Relaxed crystal structures

Cu2ZnGa2S5 (C2221), relaxed in r2SCAN:
{"group": "C222_1", "cell": {"a": 26.39, "b": 5.326, "c": 5.343}, "sites": [["Zn", "4a", 0.749, 0, 0], ["Cu", "4a", 0.9508, 0, 0], ["Ga", "4a", 0.1488, 0, 0], ["Cu", "4a", 0.3513, 0, 0], ["Ga", "4a", 0.5499, 0, 0], ["S", "4b", 0, 0.2514, 0.25], ["S", "8c", 0.0991, 0.7516, 0.2507], ["S", "8c", 0.1982, 0.247, 0.2518]]}

Cu2ZnGa2S5 (C2), relaxed in r2SCAN:
{"group": "C2", "cell": {"a": 5.324, "b": 26.388, "c": 5.344, "beta": 90}, "sites": [["Zn", "2a", 0, -0.0002, 0], ["Cu", "2a", 0, 0.1999, 0], ["Cu", "2a", 0, 0.3996, 0], ["Ga", "2a", 0, 0.6012, 0], ["Cu", "2a", 0, 0.799, 0], ["Zn", "2b", 0, 0.5, 0.5], ["Ga", "2b", 0, 0.7006, 0.5], ["Ga", "2b", 0, 0.8979, 0.5], ["Cu", "2b", 0, 0.1011, 0.5], ["Ga", "2b", 0, 0.2999, 0.5], ["S", "4c", 0.2496, 0.0517, 0.2478], ["S", "4c", 0.7501, 0.1508, 0.2495], ["S", "4c", 0.2469, 0.2498, 0.2487], ["S", "4c", 0.7514, 0.3491, 0.2458], ["S", "4c", 0.2527, 0.4481, 0.2512]]}

Cu2ZnTiS4 (P-42m), relaxed in r2SCAN:
{"group": "P-42m", "cell": {"a": 5.444, "c": 5.602}, "sites": [["Ti", "1a", 0, 0, 0], ["Zn", "1c", 0, 0, 0.5], ["Cu", "2e", 0.5, 0, 0], ["S", "4n", 0.2413, 0.2413, 0.2353]]}

Cu2ZnTiS4 (I-4), relaxed in r2SCAN:
{"group": "I-4", "cell": {"a": 5.545, "c": 10.733}, "sites": [["Ti", "2a", 0, 0, 0], ["Zn", "2c", 0, 0.5, 0.25], ["Cu", "4f", 0, 0.5, -0.0115], ["S", "8g", 0.2324, 0.2528, 0.1165]]}

Cu2ZnTiS4 (P222), relaxed in r2SCAN:
{"group": "P222", "cell": {"a": 5.448, "b": 5.588, "c": 5.323}, "sites": [["Ti", "1a", 0, 0, 0], ["Cu", "1b", 0.5, 0, 0], ["Cu", "1c", 0, 0.5, 0], ["Zn", "1f", 0.5, 0, 0.5], ["S", "4u", 0.2421, 0.2421, 0.2395]]}

Cu2ZnTiS4 (Pma2), relaxed in r2SCAN:
{"group": "Pma2", "cell": {"a": 7.81, "b": 7.809, "c": 5.439}, "sites": [["Zn", "2a", 0, 0, 0], ["Cu", "2b", 0, 0.5, -0.0329], ["Cu", "2c", 0.25, 0.7458, 0.4818], ["Ti", "2c", 0.25, 0.7391, -0.0183], ["S", "2c", 0.25, 0.9842, 0.7441], ["S", "2c", 0.25, 0.5077, 0.7372], ["S", "4d", 0.4888, 0.7431, 0.2237]]}

Cu2ZnTiS4 (P-42m), relaxed in HSE06:
{"group": "P-42m", "cell": {"a": 5.525, "c": 5.676}, "sites": [["Ti", "1a", 0, 0, 0], ["Zn", "1c", 0, 0, 0.5], ["Cu", "2e", 0.5, 0, 0], ["S", "4n", 0.2355, 0.2355, 0.2325]]}
